Relaxed structures from a DFT study of these cases:
- Fe on In's site with added H near the interface of amorphous Al2O3 on bixbyite In2O3(001)
- Fe on In's site near the interface of amorphous Al2O3 on bixbyite In2O3(001)

They can include metastable forms and reference structures, such as a clean host or a free molecule. Learned potentials proposed many of the starting structures, and made any amorphous part.

A periodic cell (Al44FeIn47O138, charge +3), relaxed in r2SCAN:
230
Lattice="10.1571 0 0 0 10.1571 0 0 0 26.5713" pbc="T T T"
O 6.671 4.117 0.058
O 2.152 4.538 0.158
O 3.907 9.374 0.32
In 0.172 4.958 1.02
In 2.644 7.741 0.958
In 0.213 9.795 1.068
In 2.758 2.747 1.195
In 7.944 2.708 1.157
In 5.302 5.41 1.188
In 7.62 7.721 1.177
In 5.289 0.516 1.276
O 9.329 1.231 2.089
O 1.214 6.407 2.123
O 6.333 9.081 2.148
O 4.246 3.986 2.222
O 3.996 6.759 2.315
O 1.722 9.136 2.418
O 8.809 4.149 2.489
O 6.765 6.293 2.51
O 9.088 8.639 2.484
O 3.681 1.303 2.554
O 6.53 1.731 2.611
O 1.403 3.624 2.586
In 7.846 0.116 3.34
In 2.688 5.215 3.312
In 10.017 2.684 3.675
In 0.493 7.74 3.661
In 5.526 7.728 3.664
In 4.941 2.654 3.773
In 2.669 0.146 3.995
In 7.806 5.215 4.053
O 4.021 8.714 4.744
O 1.37 1.729 4.843
O 6.46 3.671 4.84
O 9.121 6.797 4.829
O 8.769 1.276 4.875
O 3.667 4.126 4.925
O 1.742 6.333 4.876
O 6.807 9.18 4.861
O 6.343 6.428 5.246
O 1.262 9.113 5.213
O 4.105 1.33 5.293
O 9.241 4.023 5.282
In 0.164 0.502 6.224
In 7.785 2.686 6.233
In 0.17 5.58 6.238
In 2.699 7.78 6.196
In 7.771 7.774 6.215
In 5.246 9.958 6.201
In 2.707 2.701 6.256
In 5.239 4.898 6.25
O 6.342 1.354 7.197
O 4.118 6.445 7.203
O 9.199 9.129 7.188
O 1.28 4.059 7.328
O 3.661 9.204 7.54
O 1.707 1.297 7.601
O 6.818 4.118 7.583
O 8.764 6.372 7.623
O 1.359 6.834 7.635
O 6.431 8.736 7.632
O 9.1 1.736 7.686
O 4.015 3.683 7.725
In 7.756 0.139 8.414
In 2.684 5.29 8.431
In 9.985 7.793 8.75
In 0.459 2.695 8.792
In 5.581 2.693 8.784
In 4.898 7.793 8.753
In 2.699 0.168 9.09
In 7.795 5.224 9.122
O 3.999 1.751 9.947
O 6.464 6.813 9.871
O 1.335 8.777 9.886
O 6.816 1.266 9.955
O 9.218 3.729 10.009
O 3.65 6.352 9.959
O 8.732 9.127 9.95
O 1.45 4.402 10.21
O 6.403 4.047 10.326
O 4.097 9.142 10.31
O 1.244 1.391 10.355
O 9.333 6.25 10.434
In 5.192 0.534 11.334
In 7.819 2.705 11.269
Fe 0.115 4.94 11.278
In 5.254 5.582 11.29
In 2.676 7.8 11.27
In 7.723 7.792 11.334
In 0.124 9.987 11.324
In 2.649 2.648 11.39
O 4.095 4.026 12.135
O 1.103 6.301 12.233
O 6.271 9.133 12.247
O 9.184 1.421 12.393
O 8.999 4.391 12.433
O 6.433 1.856 12.621
O 1.26 3.687 12.631
O 6.814 6.323 12.611
O 4 6.86 12.669
O 9.096 8.782 12.66
O 1.681 9.12 12.657
O 3.599 1.302 12.853
In 2.665 5.261 13.332
In 7.657 0.154 13.451
In 4.909 2.764 13.85
In 0.41 7.684 13.809
In 10.043 2.733 13.929
In 5.464 7.761 13.958
In 7.89 5.357 14.167
In 2.531 0.052 14.293
O 3.79 4.292 14.771
O 8.909 7.014 14.892
O 6.95 8.975 14.876
O 6.731 3.608 15.033
O 4.137 9.071 15.017
O 1.073 1.437 15.086
O 8.678 1.159 15.187
O 5.794 1.281 15.165
O 6.087 6.164 15.243
O 2.034 6.337 15.164
O 9.36 4.204 15.274
O 1.075 8.938 15.421
Al 7.247 2.034 15.773
Al 7.981 8.113 15.949
Al 4.76 0.199 16.073
Al 10.126 0.197 16.106
Al 6.019 4.748 16.242
O 3.334 1.216 16.293
Al 3.058 4.967 16.256
O 1.597 3.916 16.405
Al 1.673 7.356 16.639
Al 0.044 4.801 16.732
Al 1.901 2.134 16.764
O 9.105 9.094 16.924
O 4.616 4.104 17.105
O 0.136 6.527 17.221
O 7.033 7.625 17.34
O 7.474 4.881 17.353
O 0.596 1.123 17.539
O 7.298 2.114 17.532
O 2.98 6.243 17.539
O 5.627 9.973 17.523
O 1.413 8.57 17.971
O 9.772 3.971 18.346
Al 9.822 8.138 18.343
Al 8.004 3.494 18.43
Al 7.472 6.31 18.383
O 2.403 2.841 18.501
Al 5.857 8.41 18.49
Al 4.133 3.24 18.567
Al 6.511 0.869 18.695
O 4.155 8.192 18.922
Al 0.708 0.727 19.282
Al 3.71 6.41 19.274
O 5.974 6.534 19.253
Al 2.554 8.768 19.277
O 4.991 1.851 19.369
O 8.77 6.958 19.435
Al 1.07 3.599 19.46
O 6.81 9.436 19.573
O 9.716 9.528 19.622
O 6.898 3.972 19.703
O 4.178 4.605 19.674
O 2.411 0.293 19.756
O 7.69 1.487 19.999
O 2.145 7.257 20.095
O 0.253 2.196 20.212
O 1.792 4.727 20.628
Al 5.864 5.315 20.596
Al 8.206 9.88 20.65
Al 3.909 1.02 20.756
Al 6.469 2.586 20.887
O 4.335 6.351 21.184
Al 8.461 6.819 21.239
Al 1.5 6.321 21.438
O 3.063 2.436 21.519
Al 3.587 4.234 21.469
Al 9.283 2.304 21.641
O 5.535 1.217 21.711
O 5.401 3.941 21.764
O 7.179 5.75 21.758
O 7.86 8.414 21.795
O 3.705 9.492 21.756
O 9.116 0.566 22.041
O 9.949 6.152 21.961
O 7.753 3.017 22.063
Al 3.957 7.738 22.181
O 0.181 3.392 22.617
O 2.313 7.309 22.734
Al 1.877 2.799 22.913
O 1.453 0.929 22.963
Al 6.831 4.222 23.065
O 2.799 4.47 23.065
Al 2.907 10.138 23.187
Al 6.96 8.33 23.346
Al 10.116 0.054 23.403
Al 9.871 4.975 23.384
Al 5.704 1.171 23.452
O 5.213 7.812 23.485
O 0.054 8.539 23.949
O 6.891 10.035 24.003
O 4.093 0.882 24.124
O 6.153 2.721 24.132
O 8.308 4.701 24.132
O 5.915 5.342 24.241
O 0.844 5.808 24.505
O 7.865 7.324 24.459
Al 1.706 7.62 24.474
O 2.514 9.25 24.612
O 1.732 3 24.692
O 9.483 1.03 24.811
Al 2.451 4.784 24.919
Al 4.885 6.653 24.881
O 3.155 6.701 25.267
Al 7.903 0.375 25.398
Al 7.426 5.698 25.372
Al 9.392 7.754 25.396
Al 0.503 2.167 25.599
O 4.246 4.464 25.602
Al 3.239 0.379 25.735
Al 5.457 3.092 25.695
O 6.017 6.795 26.308
O 0.874 8.008 26.297
O 8.576 9.151 26.327
O 6.906 1.312 26.464
O 4.276 1.906 26.465
O 8.792 6.316 26.549
O 1.617 1.073 26.557
O 9.685 3.229 26.567

A periodic cell (Al44FeIn47O138, charge +4, net moment 1 μB), relaxed in r2SCAN:
230
Lattice="10.1571 0 0 0 10.1571 0 0 0 26.5713" pbc="T T T"
O 6.644 4.164 0.051
O 2.107 4.562 0.186
O 3.922 9.433 0.324
In 0.181 4.995 1.026
In 2.671 7.785 0.972
In 7.959 2.746 1.136
In 0.235 9.848 1.056
In 2.761 2.803 1.203
In 5.34 5.464 1.225
In 7.645 7.773 1.182
In 5.313 0.562 1.268
O 9.348 1.268 2.088
O 1.238 6.451 2.132
O 4.267 4.032 2.218
O 6.349 9.12 2.153
O 4.023 6.804 2.335
O 1.739 9.185 2.413
O 3.701 1.348 2.55
O 8.818 4.171 2.49
O 6.802 6.338 2.524
O 9.111 8.681 2.489
O 6.554 1.768 2.607
O 1.423 3.658 2.626
In 7.864 0.149 3.331
In 2.705 5.25 3.307
In 10.037 2.704 3.668
In 0.513 7.772 3.653
In 5.556 7.762 3.668
In 4.963 2.684 3.759
In 2.697 0.173 3.982
In 7.831 5.232 4.053
O 4.048 8.74 4.748
O 1.39 1.736 4.844
O 6.484 3.686 4.845
O 9.151 6.813 4.841
O 8.794 1.285 4.882
O 3.693 4.147 4.92
O 1.767 6.351 4.88
O 6.839 9.201 4.868
O 1.292 9.123 5.211
O 4.14 1.349 5.29
O 9.259 4.035 5.284
O 6.371 6.445 5.255
In 0.191 0.505 6.207
In 2.735 2.711 6.231
In 7.813 2.69 6.222
In 5.263 4.905 6.236
In 0.208 5.582 6.218
In 2.728 7.788 6.18
In 7.799 7.786 6.208
In 5.274 9.971 6.191
O 6.38 1.35 7.201
O 4.145 6.445 7.198
O 9.233 9.134 7.2
O 1.304 4.052 7.306
O 3.698 9.198 7.539
O 1.745 1.286 7.592
O 6.846 4.11 7.586
O 8.797 6.364 7.644
O 1.393 6.834 7.629
O 6.468 8.738 7.639
O 9.123 1.744 7.703
O 4.043 3.681 7.722
In 7.792 0.134 8.413
In 2.709 5.285 8.416
In 4.935 7.782 8.729
In 10.024 7.785 8.728
In 0.523 2.674 8.761
In 5.606 2.678 8.757
In 2.727 0.147 9.07
In 7.811 5.214 9.103
O 4.035 1.729 9.929
O 3.699 6.347 9.948
O 6.5 6.788 9.868
O 1.362 8.751 9.894
O 6.841 1.246 9.962
O 8.761 9.087 9.967
O 9.286 3.665 10.06
O 1.517 4.403 10.148
O 6.45 4.029 10.322
O 4.127 9.128 10.302
O 1.267 1.356 10.354
O 9.383 6.181 10.465
In 2.725 7.784 11.239
In 5.215 0.512 11.319
In 2.683 2.624 11.34
In 7.805 2.67 11.289
Fe 0.13 4.82 11.282
In 5.272 5.554 11.265
In 7.734 7.765 11.333
In 0.145 9.937 11.321
O 4.105 3.996 12.12
O 1.097 6.221 12.236
O 6.284 9.109 12.246
O 9.172 1.338 12.376
O 8.924 4.324 12.475
O 6.428 1.823 12.644
O 1.21 3.642 12.551
O 6.804 6.325 12.621
O 4 6.823 12.656
O 9.118 8.695 12.695
O 1.701 9.053 12.666
O 3.586 1.268 12.838
In 2.696 5.223 13.296
In 7.65 0.106 13.459
In 0.453 7.632 13.794
In 10.02 2.645 13.878
In 4.882 2.688 13.878
In 5.466 7.71 13.941
In 7.822 5.266 14.139
In 2.55 -0.001 14.286
O 3.688 4.181 14.752
O 7.019 8.847 14.839
O 1.045 1.343 15.044
O 8.958 6.917 15.02
O 4.146 9.002 15.01
O 6.637 3.55 15.062
O 2.052 6.313 15.132
O 8.656 1.095 15.196
O 5.812 1.159 15.165
O 9.231 4.038 15.223
O 6.085 6.111 15.229
O 1.043 8.856 15.46
Al 7.225 1.988 15.771
Al 7.956 8.069 16.033
Al 4.752 0.114 16.096
Al 10.1 0.158 16.096
O 3.326 1.154 16.229
Al 2.958 4.895 16.23
O 1.513 3.799 16.294
Al 6.002 4.732 16.277
Al 10.104 4.595 16.634
Al 1.554 7.296 16.613
Al 1.899 2.061 16.722
O 10.101 6.382 16.888
O 9.068 9.088 16.973
O 4.546 4.135 17.079
O 7.448 4.856 17.381
O 6.993 7.575 17.379
O 0.61 1.063 17.528
O 7.23 2.076 17.526
O 2.632 6.063 17.597
O 5.536 9.881 17.589
O 1.304 8.4 18.046
O 9.729 3.919 18.289
O 2.389 2.834 18.431
Al 7.546 6.295 18.427
Al 7.947 3.432 18.461
Al 9.726 8.34 18.497
Al 4.12 3.246 18.552
Al 5.799 8.298 18.608
Al 6.443 0.837 18.708
O 4.051 7.946 18.888
Al 0.738 0.797 19.305
O 4.949 1.847 19.348
Al 2.526 8.712 19.317
Al 1.061 3.64 19.371
Al 3.251 6.217 19.375
O 6.198 6.652 19.45
O 8.891 6.989 19.422
O 4.226 4.617 19.639
O 6.771 9.445 19.615
O 2.422 0.275 19.714
O 6.881 4.001 19.717
O 9.684 9.672 19.676
O 7.66 1.532 19.972
O 0.275 2.267 20.209
O 1.851 4.895 20.326
O 2.052 7.341 20.301
Al 5.877 5.383 20.63
Al 8.156 9.938 20.703
Al 3.909 1.045 20.766
Al 6.465 2.632 20.904
O 4.25 6.296 21.231
Al 8.51 6.823 21.269
Al 3.646 4.287 21.441
O 3.067 2.512 21.499
Al 9.272 2.35 21.639
O 5.537 1.259 21.705
Al 1.6 6.222 21.67
O 3.712 9.537 21.748
O 5.406 3.98 21.784
O 7.218 5.761 21.802
O 7.895 8.431 21.798
O 9.986 6.134 22.009
O 9.099 0.623 22.054
O 7.749 3.05 22.062
Al 3.951 7.767 22.177
O 0.148 3.436 22.596
Al 1.832 2.861 22.847
O 2.533 4.702 22.804
O 2.353 7.408 22.849
O 1.463 0.978 22.923
Al 6.855 4.266 23.084
Al 2.91 0.013 23.199
Al 6.978 8.352 23.35
Al 10.127 0.103 23.405
Al 9.86 5 23.441
Al 5.724 1.2 23.453
O 5.223 7.851 23.468
O 0.053 8.592 23.962
O 6.917 10.066 23.991
O 4.111 0.923 24.113
O 6.184 2.748 24.123
O 8.305 4.714 24.176
O 5.905 5.387 24.235
O 7.87 7.346 24.466
Al 1.714 7.719 24.541
O 1.75 3.109 24.62
O 0.822 5.873 24.556
O 2.494 9.351 24.655
O 9.513 1.089 24.806
Al 4.886 6.707 24.883
Al 2.394 4.88 25.004
O 3.16 6.758 25.335
Al 7.931 0.421 25.389
O 4.223 4.455 25.422
Al 7.416 5.73 25.393
Al 9.395 7.783 25.399
Al 0.531 2.251 25.58
Al 3.259 0.455 25.749
Al 5.454 3.137 25.664
O 6.012 6.83 26.314
O 0.881 8.062 26.312
O 8.591 9.194 26.323
O 1.641 1.166 26.545
O 6.922 1.344 26.457
O 4.289 1.967 26.463
O 9.675 3.273 26.547
O 8.79 6.357 26.564

A periodic cell (Al44FeIn47O138, charge +1, net moment 4 μB), relaxed in HSE06:
230
Lattice="10.1571 0 0 0 10.1571 0 0 0 26.5713" pbc="T T T"
O 9.595 3.231 0.01
O 6.449 3.994 0.184
O 1.958 4.504 0.277
O 3.88 9.499 0.368
In 2.693 7.789 0.955
In 7.88 2.695 1.13
In 0.093 4.962 1.091
In 0.225 9.845 1.083
In 2.724 2.794 1.248
In 7.623 7.766 1.153
In 5.304 0.581 1.256
In 5.37 5.442 1.278
O 9.326 1.245 2.125
O 6.329 9.102 2.149
O 1.202 6.435 2.159
O 4.207 4.053 2.256
O 4.021 6.803 2.339
O 1.726 9.177 2.431
O 8.756 4.136 2.503
O 6.813 6.35 2.547
O 9.087 8.665 2.496
O 3.681 1.35 2.567
O 6.515 1.735 2.648
O 1.392 3.632 2.7
In 7.842 0.13 3.34
In 2.668 5.25 3.318
In 9.998 2.677 3.691
In 0.499 7.768 3.662
In 5.545 7.768 3.675
In 4.933 2.689 3.773
In 2.684 0.161 3.999
In 7.814 5.227 4.077
O 4.036 8.732 4.767
O 8.771 1.275 4.9
O 1.37 1.708 4.855
O 6.462 3.682 4.856
O 3.68 4.146 4.931
O 1.754 6.361 4.891
O 9.136 6.809 4.856
O 6.819 9.191 4.876
O 1.279 9.116 5.228
O 4.123 1.341 5.295
O 9.227 4.038 5.284
O 6.354 6.441 5.264
In 0.184 0.51 6.236
In 2.714 2.711 6.234
In 7.804 2.692 6.242
In 0.196 5.582 6.229
In 2.711 7.778 6.209
In 7.781 7.783 6.228
In 5.257 9.971 6.21
In 5.245 4.899 6.252
O 6.374 1.351 7.204
O 1.296 4.051 7.23
O 4.127 6.438 7.215
O 9.212 9.138 7.197
O 1.738 1.296 7.604
O 6.841 4.116 7.588
O 1.376 6.818 7.647
O 6.446 8.749 7.642
O 3.679 9.2 7.55
O 9.136 1.752 7.705
O 4.054 3.67 7.698
O 8.783 6.372 7.651
In 7.785 0.154 8.425
In 2.701 5.244 8.448
In 4.912 7.787 8.747
In 10.007 7.793 8.736
In 0.532 2.723 8.791
In 5.602 2.688 8.775
In 2.706 0.163 9.093
In 7.804 5.212 9.124
O 4.034 1.733 9.927
O 6.492 6.801 9.855
O 1.347 8.752 9.888
O 8.744 9.099 9.942
O 6.839 1.277 9.961
O 9.239 3.731 10.027
O 1.672 4.193 10.017
O 3.691 6.385 9.959
O 6.405 4.048 10.318
O 4.11 9.15 10.307
O 1.261 1.338 10.362
O 9.343 6.237 10.493
In 5.193 0.544 11.329
In 2.66 2.695 11.303
In 7.797 2.715 11.318
Fe 0.114 4.898 11.327
In 5.25 5.58 11.279
In 2.708 7.814 11.261
In 7.703 7.793 11.332
In 0.127 9.968 11.319
O 4.097 4.032 12.147
O 1.104 6.283 12.236
O 6.271 9.143 12.234
O 9.159 1.356 12.379
O 6.397 1.822 12.641
O 1.192 3.724 12.566
O 8.785 4.193 12.591
O 6.753 6.367 12.607
O 9.091 8.756 12.642
O 3.97 6.852 12.677
O 1.672 9.082 12.658
O 3.561 1.311 12.826
In 2.682 5.255 13.33
In 7.648 0.124 13.45
In 0.379 7.68 13.804
In 4.873 2.709 13.871
In 9.956 2.737 13.897
In 5.471 7.732 13.947
In 7.834 5.301 14.142
In 2.524 0.038 14.275
O 3.684 4.186 14.762
O 8.874 6.971 14.842
O 6.956 8.933 14.871
O 1.024 1.418 15.031
O 4.134 9.037 14.974
O 6.669 3.564 15.077
O 8.639 1.124 15.19
O 5.768 1.227 15.196
O 6.047 6.112 15.228
O 2.037 6.295 15.167
O 9.293 4.149 15.303
O 1.059 8.911 15.409
Al 7.212 1.997 15.786
Al 7.983 8.062 15.947
Al 4.745 0.121 16.085
Al 10.107 0.171 16.075
O 3.298 1.143 16.211
Al 6.013 4.736 16.273
Al 2.999 4.9 16.252
O 1.539 3.858 16.388
Al 1.887 2.084 16.704
Al 10.151 4.756 16.707
Al 1.619 7.278 16.65
O 9.114 9.058 16.909
O 4.583 4.084 17.078
O 0.059 6.488 17.164
O 7.044 7.582 17.346
O 7.444 4.867 17.391
O 0.617 1.066 17.504
O 7.262 2.059 17.547
O 2.807 6.112 17.576
O 5.545 9.886 17.577
O 1.435 8.479 18.005
O 9.73 3.92 18.298
O 2.427 2.776 18.43
Al 7.971 3.453 18.421
Al 7.587 6.315 18.405
Al 9.837 8.151 18.361
Al 4.146 3.201 18.546
Al 5.837 8.282 18.574
Al 6.477 0.809 18.716
O 4.117 7.962 18.935
Al 0.75 0.709 19.255
Al 1.075 3.591 19.327
Al 2.588 8.707 19.327
O 4.98 1.81 19.362
Al 3.303 6.199 19.366
O 6.21 6.6 19.402
O 8.896 6.959 19.445
O 4.269 4.57 19.633
O 6.801 9.406 19.588
O 9.723 9.55 19.59
O 2.447 0.258 19.742
O 6.912 3.917 19.719
O 7.694 1.453 20.023
O 0.291 2.197 20.148
O 1.859 4.906 20.189
O 2.101 7.332 20.291
Al 5.935 5.331 20.601
Al 8.225 9.843 20.65
Al 3.923 1.019 20.771
Al 6.486 2.58 20.92
O 4.279 6.261 21.207
Al 8.567 6.792 21.256
Al 3.696 4.251 21.406
O 3.094 2.489 21.494
Al 9.268 2.275 21.56
Al 1.666 6.173 21.628
O 5.529 1.242 21.731
O 7.308 5.686 21.734
O 5.446 3.957 21.783
O 7.896 8.383 21.793
O 3.739 9.509 21.773
O 9.179 0.545 22.006
O 10.057 6.128 21.997
O 7.761 2.957 22.101
Al 3.992 7.723 22.19
O 0.149 3.398 22.49
O 2.474 4.684 22.642
Al 1.827 2.872 22.805
O 2.407 7.358 22.86
O 1.503 0.988 22.952
Al 6.955 4.253 23.087
Al 2.947 0.011 23.209
Al 6.947 8.318 23.342
Al 0.012 0.098 23.401
Al 9.985 4.967 23.398
Al 5.737 1.21 23.478
O 5.231 7.742 23.481
O 0.132 8.598 23.969
O 6.907 10.044 23.984
O 4.118 0.941 24.129
O 6.174 2.748 24.173
O 8.454 4.706 24.163
O 6.146 5.402 24.186
O 7.964 7.424 24.446
Al 1.777 7.717 24.541
O 1.648 3.182 24.589
O 0.881 5.89 24.563
O 2.522 9.361 24.664
O 9.499 1.075 24.783
Al 4.845 6.363 24.901
Al 2.33 4.882 25.172
Al 7.519 5.846 25.243
O 4.111 4.598 25.288
Al 7.937 0.367 25.382
Al 9.471 7.81 25.408
O 3.152 6.826 25.47
Al 0.479 2.272 25.579
Al 5.273 3.285 25.583
Al 3.242 0.489 25.757
O 6.043 6.73 26.304
O 0.898 8.099 26.346
O 8.633 9.173 26.332
O 4.228 2.019 26.445
O 1.601 1.192 26.537
O 6.963 1.172 26.542
O 8.809 6.366 26.547

A periodic cell (Al44FeIn47O138, net moment 5 μB), relaxed in HSE06:
230
Lattice="10.1571 0 0 0 10.1571 0 0 0 26.5713" pbc="T T T"
O 9.581 3.225 0.005
O 6.435 3.987 0.186
O 1.944 4.491 0.266
O 3.869 9.492 0.368
In 2.678 7.783 0.962
In 7.867 2.688 1.134
In 0.085 4.949 1.099
In 0.211 9.842 1.087
In 7.613 7.76 1.157
In 5.29 0.576 1.261
In 2.711 2.791 1.254
In 5.357 5.437 1.282
O 9.311 1.243 2.118
O 6.315 9.095 2.144
O 1.194 6.431 2.154
O 4.189 4.049 2.257
O 4.007 6.797 2.338
O 1.713 9.173 2.427
O 8.738 4.133 2.498
O 6.798 6.347 2.54
O 9.076 8.665 2.487
O 3.662 1.345 2.566
O 6.495 1.731 2.644
O 1.37 3.633 2.695
In 7.825 0.127 3.344
In 2.652 5.246 3.333
In 9.979 2.675 3.703
In 0.483 7.761 3.665
In 5.526 7.767 3.684
In 4.913 2.685 3.783
In 2.664 0.159 4.01
In 7.793 5.226 4.08
O 6.442 3.684 4.847
O 9.111 6.808 4.825
O 4.009 8.729 4.768
O 8.748 1.275 4.887
O 1.35 1.705 4.856
O 3.659 4.139 4.933
O 1.73 6.36 4.892
O 6.794 9.19 4.869
O 1.256 9.114 5.221
O 4.099 1.338 5.294
O 9.208 4.036 5.277
O 6.325 6.44 5.252
In 0.158 0.498 6.246
In 7.778 2.697 6.249
In 0.162 5.588 6.24
In 2.678 7.779 6.229
In 7.761 7.781 6.231
In 5.232 9.97 6.222
In 2.689 2.708 6.252
In 5.221 4.905 6.266
O 6.343 1.361 7.196
O 1.27 4.051 7.235
O 4.095 6.442 7.213
O 9.188 9.121 7.195
O 1.715 1.292 7.604
O 6.805 4.126 7.579
O 8.74 6.363 7.585
O 6.413 8.755 7.634
O 3.648 9.207 7.552
O 9.117 1.733 7.664
O 4.021 3.674 7.705
O 1.339 6.819 7.654
In 7.76 0.162 8.42
In 2.664 5.248 8.466
In 0.491 2.719 8.792
In 5.578 2.706 8.793
In 4.875 7.794 8.762
In 9.956 7.763 8.788
In 2.682 0.167 9.114
In 7.794 5.236 9.124
O 6.437 6.819 9.842
O 6.804 1.29 9.95
O 4.013 1.738 9.938
O 9.155 3.696 9.926
O 1.329 8.764 9.889
O 8.728 9.183 9.94
O 1.623 4.204 10.045
O 3.65 6.384 9.962
O 6.382 4.064 10.316
O 4.084 9.15 10.319
O 1.251 1.365 10.358
O 9.253 6.367 10.388
In 5.194 0.536 11.33
In 2.658 2.699 11.339
In 7.803 2.73 11.293
Fe 0.121 4.884 11.289
In 5.247 5.603 11.28
In 2.667 7.801 11.29
In 7.742 7.774 11.292
In 0.121 9.995 11.309
O 4.125 4.035 12.149
O 6.293 9.14 12.221
O 1.177 6.369 12.283
O 9.173 1.38 12.381
O 6.424 1.827 12.633
O 8.839 4.202 12.562
O 6.786 6.364 12.599
O 9.097 8.775 12.636
O 1.319 3.674 12.693
O 4.007 6.866 12.678
O 1.677 9.161 12.654
O 3.611 1.307 12.838
In 2.698 5.258 13.346
In 7.67 0.129 13.431
In 4.907 2.732 13.85
In 0.395 7.708 13.769
In 10.013 2.742 13.887
In 5.507 7.739 13.921
In 7.883 5.307 14.118
In 2.557 0.045 14.273
O 3.792 4.244 14.781
O 8.911 6.978 14.844
O 6.975 8.948 14.87
O 4.164 9.044 14.976
O 1.052 1.398 15.055
O 6.716 3.572 15.067
O 8.668 1.115 15.195
O 5.792 1.248 15.202
O 6.116 6.142 15.233
O 2.102 6.272 15.217
O 9.333 4.151 15.302
O 1.093 8.884 15.418
Al 7.248 2.001 15.778
Al 7.995 8.058 15.935
Al 4.776 0.13 16.078
Al 10.131 0.162 16.073
O 3.331 1.147 16.239
Al 6.03 4.741 16.24
Al 3.037 4.92 16.255
O 1.586 3.853 16.396
Al 1.646 7.289 16.644
Al 1.91 2.076 16.706
Al 0.04 4.76 16.697
O 9.134 9.05 16.906
O 4.624 4.092 17.096
O 0.091 6.49 17.177
O 7.457 4.873 17.386
O 7.062 7.598 17.352
O 0.634 1.061 17.512
O 7.294 2.059 17.549
O 2.836 6.113 17.608
O 5.568 9.892 17.579
O 1.454 8.482 18.012
O 9.755 3.925 18.294
Al 9.855 8.135 18.349
O 2.449 2.769 18.446
Al 7.99 3.469 18.404
Al 7.592 6.317 18.396
Al 4.168 3.201 18.542
Al 5.853 8.291 18.57
Al 6.503 0.812 18.711
O 4.138 7.979 18.958
Al 0.76 0.7 19.254
Al 1.092 3.583 19.328
Al 2.598 8.704 19.334
O 5.006 1.815 19.373
Al 3.341 6.208 19.373
O 6.216 6.594 19.399
O 8.902 6.951 19.443
O 4.286 4.564 19.64
O 6.816 9.407 19.591
O 9.736 9.537 19.593
O 6.935 3.908 19.719
O 2.458 0.254 19.753
O 7.714 1.444 20.04
O 0.299 2.188 20.147
O 1.878 4.881 20.22
O 2.115 7.322 20.295
Al 5.943 5.317 20.592
Al 8.238 9.832 20.649
Al 3.929 1.016 20.77
Al 6.487 2.57 20.914
O 4.286 6.258 21.208
Al 8.568 6.782 21.248
Al 3.69 4.245 21.402
Al 9.258 2.264 21.544
O 3.097 2.479 21.501
Al 1.67 6.163 21.628
O 5.531 1.233 21.735
O 7.31 5.677 21.733
O 5.448 3.949 21.781
O 7.9 8.372 21.793
O 3.741 9.502 21.779
O 9.184 0.536 22.008
O 10.059 6.12 21.992
O 7.756 2.945 22.107
Al 3.99 7.718 22.189
O 0.144 3.39 22.481
O 2.483 4.675 22.661
Al 1.822 2.865 22.802
O 2.406 7.35 22.862
O 1.502 0.981 22.954
Al 6.948 4.245 23.084
Al 2.946 0.006 23.209
Al 6.945 8.31 23.338
Al 0.011 0.093 23.404
Al 9.978 4.957 23.392
Al 5.735 1.204 23.479
O 5.229 7.737 23.48
O 0.126 8.591 23.968
O 6.905 10.036 23.983
O 4.117 0.932 24.133
O 6.167 2.742 24.177
O 8.448 4.7 24.16
O 6.14 5.396 24.182
O 7.959 7.416 24.444
Al 1.772 7.71 24.542
O 1.636 3.171 24.585
O 0.873 5.882 24.557
O 2.515 9.356 24.662
O 9.493 1.068 24.785
Al 4.837 6.353 24.9
Al 2.323 4.871 25.161
Al 7.512 5.84 25.242
O 4.104 4.589 25.287
Al 7.93 0.361 25.383
Al 9.465 7.802 25.408
O 3.146 6.818 25.467
Al 0.469 2.268 25.582
Al 5.264 3.276 25.587
Al 3.232 0.483 25.759
O 6.033 6.72 26.3
O 0.891 8.091 26.341
O 8.625 9.166 26.328
O 4.215 2.013 26.446
O 1.591 1.185 26.536
O 6.951 1.166 26.538
O 8.799 6.361 26.545
